Relaxed structures from a DFT study of Ir on W's site at the 1/2⟨111⟩ edge dislocation in W (Im-3m)

They can include metastable forms and reference structures, such as a clean host or a free molecule. Learned potentials proposed many of the starting structures, and made any amorphous part.

The defect in the dipole's cell (IrW608), relaxed in PBEsol with the first 429 atoms held:
609
Lattice="39.8148 0 0 0.4843 31.2347 -2.5757 0 0 7.7272" pbc="T T T"
W 0.711 15.689 -1.291
W 3.355 15.82 -1.294
W 16.659 15.759 -1.286
W 6.01 15.929 -1.294
W 14.012 15.882 -1.284
W 8.679 15.984 -1.291
W 11.351 15.967 -1.287
W 27.293 19.743 -1.307
W 29.903 19.706 -1.28
W 32.508 19.807 -1.268
W 24.691 19.888 -1.308
W 22.074 20.048 -1.298
W 35.114 19.969 -1.275
W 37.748 20.111 -1.284
W 0.592 20.234 -1.29
W 19.429 20.182 -1.291
W 3.272 20.339 -1.292
W 16.762 20.297 -1.286
W 5.967 20.417 -1.292
W 11.377 20.444 -1.288
W 14.076 20.389 -1.286
W 8.672 20.455 -1.29
W 28.317 24.322 -1.302
W 25.301 24.433 -1.316
W 34.634 24.493 -1.264
W 22.467 24.559 -1.307
W 37.432 24.606 -1.277
W 0.388 24.712 -1.285
W 19.688 24.675 -1.297
W 3.152 24.807 -1.289
W 16.925 24.777 -1.291
W 5.909 24.88 -1.291
W 8.663 24.918 -1.29
W 11.415 24.911 -1.289
W 14.168 24.861 -1.289
W 28.538 28.661 -1.29
W 31.413 28.692 -1.287
W 25.661 28.755 -1.287
W 34.294 28.822 -1.287
W 22.781 28.905 -1.29
W 19.92 29.047 -1.291
W 37.164 28.962 -1.287
W 40.011 29.091 -1.287
W 3.028 29.21 -1.289
W 17.08 29.177 -1.29
W 5.849 29.31 -1.29
W 14.257 29.289 -1.29
W 8.653 29.368 -1.291
W 11.45 29.361 -1.29
W 31.744 24.36 -1.244
W 5.374 9.097 -0.057
W 7.901 9.272 -0.063
W 26.541 22.045 -0.076
W 0.574 0.068 -0.001
W 17.627 0.074 -0.002
W 3.426 0.197 -0.001
W 14.772 0.211 -0.003
W 6.273 0.311 -0.003
W 11.928 0.324 0
W 9.102 0.365 -0.002
W 37.372 4.295 -0.003
W 0.37 4.408 -0.006
W 3.21 4.536 -0.01
W 14.991 4.553 0.006
W 6.105 4.687 -0.01
W 12.079 4.715 -0.001
W 9.093 4.819 0
W 37.193 8.722 -0.002
W 39.901 8.827 -0.008
W 2.76 8.949 -0.023
W 10.375 9.293 0.041
W 37.052 13.234 0.002
W 39.701 13.363 0
W 2.523 13.502 -0.004
W 5.157 13.643 -0.005
W 7.801 13.742 -0.004
W 13.098 13.666 0.002
W 10.452 13.753 0
W 34.318 17.644 0.003
W 36.952 17.787 0.001
W 18.472 17.949 0.001
W 39.592 17.923 -0.003
W 2.43 18.047 -0.005
W 5.097 18.148 -0.005
W 15.82 18.071 0.002
W 7.779 18.21 -0.003
W 10.468 18.217 0
W 13.151 18.166 0.002
W 29.042 21.943 -0.008
W 23.981 22.227 -0.038
W 34.084 22.199 0.041
W 36.724 22.337 0.015
W 21.334 22.366 -0.014
W 18.644 22.481 -0.005
W 39.41 22.452 0.003
W 2.308 22.552 -0.002
W 5.031 22.632 -0.004
W 15.933 22.578 -0.001
W 7.758 22.681 -0.003
W 10.486 22.687 -0.001
W 13.212 22.651 0
W 27.516 26.477 0.012
W 30.499 26.459 -0.01
W 24.566 26.638 -0.007
W 33.462 26.607 0.008
W 21.699 26.785 -0.009
W 36.336 26.751 0.008
W 18.875 26.91 -0.005
W 39.164 26.873 0.003
W 2.158 26.983 0
W 16.072 27.02 -0.002
W 4.952 27.076 -0.002
W 7.733 27.134 -0.003
W 10.508 27.145 -0.002
W 13.285 27.104 -0.001
W 33.269 30.965 0
W 36.119 31.087 -0.002
W 38.972 31.217 -0.001
W 12.895 9.13 0.063
W 31.534 22.019 0.076
W 7.845 6.914 1.249
W 36.509 2.071 1.286
W 39.346 2.193 1.285
W 2.385 2.325 1.284
W 13.895 2.44 1.286
W 5.261 2.468 1.286
W 8.141 2.579 1.282
W 11.014 2.568 1.288
W 36.365 6.465 1.286
W 39.13 6.564 1.281
W 2.091 6.674 1.271
W 4.908 6.789 1.259
W 14.248 6.765 1.31
W 11.331 6.902 1.325
W 36.219 10.936 1.29
W 38.894 11.047 1.287
W 1.731 11.175 1.279
W 4.355 11.326 1.27
W 14.775 11.3 1.302
W 6.958 11.479 1.267
W 9.565 11.543 1.288
W 12.173 11.461 1.306
W 36.124 15.464 1.291
W 38.766 15.598 1.287
W 1.592 15.734 1.284
W 14.896 15.844 1.292
W 4.239 15.86 1.281
W 12.24 15.945 1.29
W 6.899 15.955 1.283
W 9.57 15.986 1.287
W 28.16 19.714 1.275
W 30.771 19.728 1.302
W 25.556 19.831 1.266
W 33.374 19.86 1.307
W 22.949 19.998 1.275
W 35.988 20.02 1.298
W 20.313 20.139 1.283
W 38.631 20.154 1.289
W 1.483 20.271 1.284
W 17.653 20.261 1.288
W 4.169 20.369 1.283
W 6.868 20.435 1.285
W 12.278 20.431 1.289
W 14.973 20.361 1.29
W 9.574 20.457 1.287
W 29.625 24.324 1.299
W 26.275 24.381 1.25
W 32.724 24.407 1.321
W 23.402 24.52 1.266
W 35.573 24.531 1.308
W 20.612 24.637 1.277
W 38.357 24.643 1.295
W 1.309 24.746 1.289
W 17.845 24.745 1.283
W 4.072 24.835 1.286
W 15.086 24.836 1.286
W 6.828 24.898 1.285
W 9.58 24.921 1.286
W 12.332 24.899 1.287
W 26.622 28.713 1.289
W 29.496 28.659 1.29
W 32.372 28.73 1.287
W 23.739 28.855 1.287
W 35.253 28.87 1.289
W 20.871 29.001 1.285
W 38.115 29.006 1.289
W 1.141 29.131 1.288
W 18.025 29.135 1.285
W 3.97 29.246 1.286
W 6.786 29.336 1.285
W 12.383 29.343 1.285
W 15.196 29.255 1.286
W 9.586 29.374 1.285
W 3.644 8.994 2.544
W 6.228 9.16 2.504
W 8.746 9.3 2.54
W 27.375 21.99 2.507
W 24.843 22.174 2.525
W 18.579 0.028 2.575
W 1.525 0.112 2.575
W 4.377 0.238 2.574
W 15.724 0.166 2.573
W 7.218 0.338 2.571
W 12.874 0.291 2.574
W 10.042 0.362 2.574
W 35.505 4.226 2.575
W 38.308 4.331 2.572
W 1.313 4.449 2.568
W 4.167 4.583 2.566
W 7.089 4.737 2.574
W 13.058 4.661 2.581
W 10.076 4.81 2.566
W 38.098 8.755 2.572
W 0.982 8.865 2.564
W 13.754 9.07 2.625
W 11.222 9.255 2.642
W 37.936 13.276 2.577
W 0.766 13.408 2.574
W 3.401 13.55 2.571
W 13.976 13.623 2.578
W 6.037 13.683 2.571
W 11.336 13.732 2.577
W 8.685 13.758 2.573
W 32.56 17.559 2.578
W 35.196 17.692 2.578
W 37.831 17.834 2.575
W 19.353 17.905 2.576
W 0.66 17.966 2.572
W 16.705 18.033 2.577
W 3.317 18.084 2.57
W 14.043 18.138 2.578
W 5.99 18.174 2.571
W 8.675 18.219 2.573
W 11.364 18.205 2.576
W 29.852 21.943 2.608
W 32.369 22.081 2.645
W 34.953 22.248 2.605
W 22.222 22.323 2.556
W 19.544 22.444 2.569
W 37.614 22.377 2.585
W 0.498 22.487 2.577
W 16.838 22.548 2.574
W 3.215 22.581 2.572
W 14.12 22.63 2.576
W 5.939 22.653 2.572
W 8.667 22.688 2.573
W 11.395 22.68 2.575
W 28.518 26.434 2.583
W 31.505 26.505 2.575
W 25.536 26.583 2.568
W 22.649 26.739 2.566
W 34.427 26.659 2.583
W 37.282 26.793 2.581
W 19.814 26.871 2.57
W 40.102 26.911 2.577
W 3.09 27.016 2.574
W 17.005 26.986 2.572
W 5.88 27.1 2.573
W 8.658 27.144 2.573
W 11.433 27.137 2.574
W 14.212 27.08 2.574
W 34.218 31.004 2.575
W 37.07 31.13 2.574
W 3.022 6.712 3.841
W 5.87 6.835 3.829
W 5.223 11.382 3.842
W 7.826 11.514 3.846
W 26.424 19.783 3.842
W 23.821 19.945 3.847
W 27.263 24.342 3.824
W 24.346 24.479 3.839
W 21.538 24.598 3.849
W 34.625 1.996 3.863
W 37.454 2.111 3.861
W 0.48 2.236 3.86
W 3.342 2.372 3.86
W 14.856 2.39 3.862
W 6.223 2.512 3.862
W 11.973 2.532 3.86
W 9.099 2.584 3.859
W 37.286 6.497 3.86
W 0.238 6.599 3.854
W 8.96 6.919 3.85
W 12.319 6.864 3.899
W 37.113 10.971 3.865
W 39.78 11.088 3.86
W 2.609 11.222 3.852
W 13.041 11.413 3.883
W 10.437 11.53 3.874
W 34.358 15.382 3.868
W 37.005 15.508 3.865
W 39.646 15.643 3.862
W 2.473 15.778 3.858
W 15.778 15.802 3.867
W 5.124 15.897 3.857
W 13.127 15.916 3.867
W 7.788 15.974 3.86
W 10.46 15.981 3.864
W 29.031 19.7 3.86
W 31.639 19.763 3.882
W 34.242 19.916 3.879
W 21.195 20.095 3.856
W 36.866 20.067 3.87
W 18.542 20.222 3.863
W 39.518 20.195 3.863
W 2.377 20.306 3.859
W 15.868 20.331 3.865
W 5.068 20.395 3.859
W 7.77 20.447 3.861
W 13.178 20.412 3.865
W 10.476 20.453 3.863
W 30.748 24.329 3.899
W 33.686 24.453 3.89
W 36.505 24.568 3.879
W 18.767 24.71 3.857
W 39.28 24.678 3.868
W 2.231 24.778 3.863
W 16.005 24.808 3.861
W 4.99 24.859 3.861
W 7.746 24.911 3.861
W 10.498 24.919 3.862
W 13.25 24.882 3.862
W 27.58 28.676 3.862
W 30.454 28.664 3.868
W 24.7 28.804 3.863
W 33.333 28.774 3.864
W 36.209 28.917 3.865
W 21.824 28.954 3.861
W 39.063 29.049 3.864
W 18.971 29.092 3.86
W 2.086 29.171 3.863
W 16.137 29.217 3.861
W 4.91 29.28 3.861
W 13.319 29.319 3.861
W 7.72 29.356 3.861
W 10.518 29.371 3.861
W 16.676 0.12 5.149
W 5.325 0.277 5.149
W 13.822 0.253 5.149
W 8.161 0.356 5.148
W 36.438 4.259 5.149
W 39.246 4.369 5.146
W 2.259 4.491 5.142
W 5.133 4.634 5.141
W 11.078 4.768 5.137
W 39.001 8.79 5.146
W 1.873 8.905 5.135
W 4.513 9.043 5.108
W 7.064 9.223 5.073
W 1.645 13.455 5.149
W 4.278 13.598 5.146
W 6.918 13.717 5.147
W 38.711 17.879 5.149
W 1.544 18.008 5.147
W 4.206 18.118 5.146
W 6.884 18.195 5.147
W 28.222 21.951 5.107
W 25.703 22.115 5.086
W 23.107 22.277 5.124
W 20.442 22.406 5.141
W 17.742 22.515 5.148
W 4.122 22.608 5.147
W 6.848 22.669 5.148
W 29.501 26.424 5.149
W 23.604 26.691 5.143
W 20.755 26.829 5.144
W 17.939 26.949 5.147
W 6.806 27.119 5.148
W 9.583 27.148 5.149
W 15.141 27.052 5.149
W 39.438 0.025 5.15
W 2.475 0.155 5.151
W 10.984 0.347 5.151
W 14.028 4.606 5.156
W 8.095 4.783 5.159
W 12.057 9.2 5.225
W 9.556 9.3 5.156
W 36.167 13.195 5.154
W 38.819 13.319 5.152
W 14.854 13.577 5.154
W 12.218 13.703 5.154
W 9.568 13.762 5.15
W 33.439 17.599 5.154
W 36.074 17.739 5.153
W 17.589 17.992 5.153
W 14.932 18.106 5.154
W 9.572 18.221 5.15
W 12.259 18.189 5.153
W 30.696 21.97 5.212
W 33.223 22.145 5.207
W 35.836 22.293 5.172
W 38.511 22.415 5.157
W 1.403 22.52 5.151
W 15.027 22.606 5.151
W 9.577 22.69 5.15
W 12.304 22.668 5.151
W 26.515 26.529 5.15
W 32.489 26.555 5.159
W 35.384 26.706 5.16
W 38.225 26.834 5.155
W 1.223 26.947 5.152
W 4.022 27.047 5.15
W 12.358 27.123 5.15
W 32.322 30.931 5.152
W 35.168 31.045 5.15
W 38.021 31.173 5.15
W 35.567 2.032 6.438
W 38.399 2.151 6.436
W 1.431 2.28 6.436
W 15.814 2.339 6.439
W 4.301 2.42 6.437
W 12.933 2.49 6.436
W 7.182 2.55 6.436
W 10.057 2.582 6.439
W 38.208 6.53 6.435
W 1.163 6.636 6.426
W 3.961 6.749 6.413
W 6.849 6.882 6.393
W 38.005 11.008 6.439
W 0.849 11.131 6.433
W 3.483 11.273 6.424
W 6.089 11.435 6.417
W 8.694 11.537 6.429
W 35.241 15.422 6.443
W 37.886 15.553 6.44
W 13.293 6.811 6.466
W 10.273 6.922 6.451
W 13.906 11.357 6.457
W 11.304 11.501 6.455
W 19.299 15.621 -1.288
W 26.238 4.122 0
W 29.005 4.105 -0.005
W 31.787 4.124 0.002
W 23.452 4.187 0.005
W 34.573 4.195 0
W 20.659 4.297 0.002
W 17.841 4.415 0.005
W 23.589 8.637 -0.044
W 26.301 8.575 0.029
W 29.009 8.552 0.012
W 31.745 8.574 0.004
W 34.474 8.634 0.003
W 20.858 8.728 -0.001
W 18.154 8.838 0.006
W 15.491 8.968 0.025
W 29.017 13.012 -0.006
W 31.71 13.047 0.003
W 23.661 13.144 0
W 26.336 13.051 -0.004
W 34.389 13.124 0.003
W 21.007 13.251 -0.004
W 18.364 13.384 -0.002
W 15.732 13.527 0.002
W 26.378 17.539 -0.004
W 29.028 17.48 -0.001
W 31.678 17.524 0.003
W 23.742 17.668 -0.004
W 21.111 17.811 -0.002
W 27.612 30.896 -0.002
W 30.434 30.888 0.002
W 24.773 30.993 0.001
W 21.92 31.124 0.001
W 25.276 1.925 1.288
W 28.078 1.873 1.289
W 30.873 1.889 1.287
W 22.458 2.028 1.289
W 33.684 1.962 1.288
W 19.626 2.154 1.291
W 16.771 2.291 1.288
W 28.097 6.326 1.29
W 30.848 6.333 1.291
W 22.593 6.438 1.289
W 25.347 6.365 1.289
W 33.604 6.384 1.29
W 19.832 6.535 1.29
W 17.06 6.646 1.299
W 25.418 10.827 1.284
W 28.118 10.788 1.288
W 30.823 10.794 1.291
W 33.526 10.847 1.292
W 22.73 10.912 1.283
W 20.056 11.02 1.285
W 17.403 11.149 1.292
W 25.469 15.329 1.283
W 28.135 15.26 1.285
W 30.806 15.267 1.288
W 33.472 15.345 1.292
W 22.818 15.44 1.283
W 20.178 15.575 1.287
W 17.54 15.713 1.289
W 24.467 8.615 2.548
W 27.166 4.1 2.572
W 29.937 4.1 2.577
W 32.716 4.143 2.577
W 24.384 4.165 2.576
W 21.6 4.267 2.582
W 18.784 4.374 2.578
W 15.946 4.505 2.582
W 27.182 8.563 2.618
W 29.926 8.555 2.579
W 32.657 8.59 2.58
W 21.768 8.695 2.564
W 35.38 8.661 2.578
W 19.055 8.8 2.579
W 16.375 8.921 2.592
W 27.234 13.043 2.568
W 29.919 13.022 2.577
W 24.554 13.102 2.572
W 32.606 13.068 2.579
W 21.896 13.202 2.577
W 35.279 13.158 2.579
W 19.245 13.338 2.572
W 16.608 13.479 2.576
W 27.261 17.511 2.572
W 29.912 17.483 2.576
W 24.621 17.619 2.571
W 21.989 17.764 2.573
W 28.553 30.882 2.576
W 31.378 30.904 2.578
W 25.721 30.951 2.576
W 22.872 31.079 2.577
W 20.016 31.217 2.575
W 26.325 10.833 3.849
W 26.211 1.901 3.865
W 29.01 1.869 3.865
W 31.809 1.907 3.864
W 23.4 1.99 3.865
W 20.572 2.111 3.864
W 17.725 2.244 3.865
W 26.271 6.322 3.85
W 29.013 6.323 3.868
W 31.767 6.346 3.866
W 23.536 6.434 3.878
W 34.525 6.407 3.864
W 20.754 6.501 3.866
W 17.984 6.606 3.871
W 15.194 6.724 3.883
W 29.018 10.784 3.867
W 31.725 10.807 3.866
W 23.642 10.855 3.871
W 34.427 10.874 3.867
W 20.946 10.982 3.86
W 18.284 11.106 3.865
W 15.649 11.246 3.874
W 26.356 15.297 3.859
W 29.026 15.256 3.863
W 31.697 15.287 3.866
W 23.7 15.399 3.858
W 21.058 15.528 3.86
W 18.419 15.667 3.864
W 22.638 8.665 5.146
W 19.946 8.764 5.149
W 25.444 13.074 5.147
W 22.778 13.171 5.147
W 20.126 13.294 5.149
W 28.144 17.489 5.149
W 25.499 17.578 5.147
W 22.866 17.715 5.147
W 25.312 4.142 5.152
W 28.086 4.099 5.153
W 30.861 4.11 5.153
W 22.526 4.226 5.151
W 33.642 4.167 5.152
W 19.722 4.335 5.154
W 16.897 4.46 5.158
Ir 25.388 8.589 5.154
W 28.137 8.552 5.156
W 30.845 8.563 5.158
W 33.563 8.611 5.155
W 36.287 8.691 5.152
W 17.265 8.878 5.163
W 14.617 9.017 5.187
W 28.125 13.024 5.151
W 30.815 13.031 5.153
W 33.498 13.093 5.154
W 17.487 13.43 5.151
W 30.796 17.5 5.153
W 20.233 17.859 5.151
W 26.666 30.922 5.15
W 29.493 30.878 5.152
W 23.822 31.033 5.153
W 20.968 31.171 5.152
W 27.145 1.883 6.439
W 29.942 1.876 6.441
W 32.746 1.933 6.44
W 24.339 1.956 6.44
W 21.515 2.068 6.44
W 18.676 2.198 6.441
W 29.931 6.326 6.441
W 27.159 6.358 6.428
W 32.687 6.362 6.443
W 35.442 6.435 6.439
W 21.675 6.468 6.438
W 18.91 6.57 6.445
W 27.197 10.77 6.425
W 29.921 10.787 6.441
W 32.628 10.826 6.444
W 21.838 10.946 6.433
W 24.51 10.875 6.447
W 35.322 10.903 6.442
W 19.169 11.061 6.439
W 16.522 11.196 6.447
W 27.245 15.275 6.436
W 29.916 15.256 6.441
W 32.585 15.313 6.443
W 24.584 15.36 6.433
W 21.937 15.486 6.435
W 24.421 6.36 6.454
W 16.127 6.685 6.455

The defect in the perfect supercell (IrW215), relaxed in PBEsol with the first 40 atoms held:
216
Lattice="21.8559 0 0 10.9279 20.0759 3.8636 0 0 7.7272" pbc="T T T"
W 13.66 0 0
W 14.571 0 2.576
W 14.571 8.923 2.576
W 9.107 13.384 2.576
W 11.839 13.384 2.576
W 14.571 13.384 2.576
W 17.303 13.384 2.576
W 13.66 2.231 3.864
W 13.66 6.692 3.864
W 13.66 11.153 3.864
W 21.856 15.615 3.864
W 24.588 15.615 3.864
W 27.32 15.615 3.864
W 12.749 0 5.152
W 12.749 8.923 5.152
W 10.017 13.384 5.152
W 12.749 13.384 5.152
W 15.481 13.384 5.152
W 18.213 13.384 5.152
W 23.677 17.845 5.152
W 26.409 17.845 5.152
W 11.839 11.153 6.439
W 14.571 11.153 6.439
W 20.035 15.615 6.439
W 22.767 15.615 6.439
W 25.499 15.615 6.439
W 28.231 15.615 6.439
W 13.66 8.923 7.727
W 10.928 13.384 7.727
W 13.66 13.384 7.727
W 16.392 13.384 7.727
W 24.588 17.845 7.727
W 12.749 11.153 9.015
W 15.481 11.153 9.015
W 20.945 15.615 9.015
W 23.677 15.615 9.015
W 26.409 15.615 9.015
W 29.141 15.615 9.015
W 22.767 17.845 10.303
W 25.499 17.845 10.303
W 0.003 0.003 0
W 2.732 0.004 0.001
W 5.463 0.004 0.002
W 8.194 0.003 0.001
W 10.928 0.001 0.001
W 16.393 0.001 0
W 19.127 0.003 0
W 1.815 2.206 1.304
W 7.283 2.233 1.289
W 10.017 2.23 1.29
W 12.749 2.232 1.289
W 15.481 2.231 1.288
W 18.216 2.232 1.287
W 20.951 2.234 1.284
W 4.532 2.258 1.278
W 7.284 6.69 1.289
W 10.018 6.693 1.291
W 12.749 6.692 1.289
W 15.481 6.692 1.288
W 18.215 6.691 1.288
W 23.669 6.713 1.301
W 22.788 4.459 2.533
W 3.644 0.005 2.576
W 6.368 0.011 2.572
W 9.106 0.001 2.577
W 11.839 0 2.577
W 17.303 0.001 2.576
W 20.037 0.002 2.575
W 3.653 4.462 2.607
W 6.365 4.462 2.588
W 9.105 4.462 2.578
W 11.839 4.462 2.577
W 14.572 4.462 2.576
W 17.302 4.461 2.574
W 20.038 4.461 2.574
W 6.368 8.914 2.571
W 9.105 8.922 2.578
W 11.838 8.923 2.577
W 17.303 8.922 2.576
W 20.035 8.921 2.576
W 22.765 8.927 2.581
W 25.498 8.919 2.576
W 20.035 13.383 2.576
W 22.766 13.384 2.576
W 25.498 13.383 2.576
W 28.231 13.383 2.576
W 2.733 2.236 3.865
W 5.463 2.234 3.865
W 8.194 2.234 3.867
W 10.927 2.232 3.865
W 16.394 2.231 3.863
W 19.128 2.233 3.862
W 21.859 2.232 3.865
W 5.463 6.691 3.865
W 8.193 6.69 3.867
W 10.927 6.691 3.865
W 16.394 6.691 3.863
W 19.127 6.689 3.862
W 21.859 6.689 3.864
W 24.588 6.687 3.864
W 8.195 11.152 3.862
W 10.927 11.153 3.864
W 16.393 11.153 3.864
W 19.126 11.151 3.865
W 21.856 11.151 3.864
W 24.588 11.154 3.863
W 27.32 11.152 3.864
W 10.929 15.617 3.864
W 13.66 15.614 3.864
W 16.392 15.616 3.864
W 19.123 15.616 3.864
W 30.052 15.615 3.863
W 20.956 4.461 5.141
W 23.67 4.461 5.123
W 26.412 8.928 5.147
W 1.823 0.004 5.152
W 7.285 0.002 5.153
W 10.018 0.001 5.152
W 15.482 0 5.151
W 18.215 0.001 5.151
W 20.953 0.009 5.157
W 4.534 4.464 5.197
W 7.284 4.462 5.155
W 10.019 4.462 5.154
W 12.749 4.461 5.152
W 15.482 4.462 5.151
W 18.217 4.461 5.15
W 7.284 8.921 5.153
W 10.017 8.922 5.152
W 15.482 8.922 5.151
W 18.215 8.922 5.151
W 20.953 8.912 5.157
W 23.677 8.919 5.153
W 7.285 13.383 5.152
W 20.946 13.383 5.152
W 23.678 13.383 5.152
W 26.41 13.385 5.151
W 10.017 17.846 5.152
W 12.75 17.848 5.152
W 15.481 17.847 5.151
W 18.213 17.848 5.153
W 20.945 17.847 5.151
W 29.142 17.846 5.152
W 3.653 2.209 6.427
W 6.372 2.234 6.444
W 9.106 2.232 6.441
W 11.84 2.231 6.44
W 14.572 2.231 6.439
W 17.303 2.23 6.438
W 20.037 2.233 6.44
W 6.37 6.689 6.445
W 9.104 6.691 6.441
W 11.84 6.692 6.441
W 14.572 6.691 6.439
W 17.304 6.693 6.438
W 20.038 6.69 6.439
W 25.506 6.717 6.425
W 6.376 11.153 6.439
W 9.107 11.153 6.439
W 17.304 11.152 6.44
W 20.035 11.151 6.439
W 22.767 11.152 6.44
W 25.498 11.151 6.44
W 9.107 15.616 6.439
W 11.838 15.614 6.441
W 14.57 15.616 6.44
W 17.302 15.616 6.44
W 11.837 20.07 6.445
W 22.79 2.259 6.453
W 22.79 6.665 6.452
Ir 2.734 4.459 7.731
W 5.492 4.463 7.732
W 8.205 4.461 7.733
W 10.927 4.462 7.728
W 13.661 4.462 7.728
W 16.394 4.461 7.727
W 19.117 4.462 7.723
W 21.829 4.461 7.723
W 5.463 8.92 7.729
W 8.194 8.921 7.728
W 10.927 8.922 7.728
W 16.393 8.922 7.727
W 19.127 8.92 7.728
W 21.858 8.919 7.726
W 24.588 8.919 7.728
W 8.196 13.384 7.728
W 19.125 13.383 7.727
W 21.857 13.383 7.727
W 24.588 13.385 7.727
W 27.319 13.382 7.728
W 10.928 17.847 7.728
W 13.66 17.845 7.729
W 16.393 17.848 7.727
W 19.123 17.848 7.726
W 21.855 17.846 7.727
W 27.321 17.846 7.727
W 30.053 17.847 7.729
W 4.532 6.664 9.003
W 20.949 6.689 9.012
W 7.285 11.151 9.016
W 10.016 11.152 9.015
W 18.213 11.152 9.016
W 20.945 11.152 9.015
W 23.678 11.152 9.015
W 26.409 11.153 9.015
W 10.018 15.616 9.015
W 12.75 15.616 9.016
W 15.482 15.615 9.015
W 18.213 15.616 9.015
W 15.484 20.072 9.011
W 11.839 17.846 10.304
W 14.571 17.847 10.304
W 17.303 17.847 10.304
W 20.035 17.846 10.303
W 28.232 17.847 10.303
W 30.964 17.848 10.303
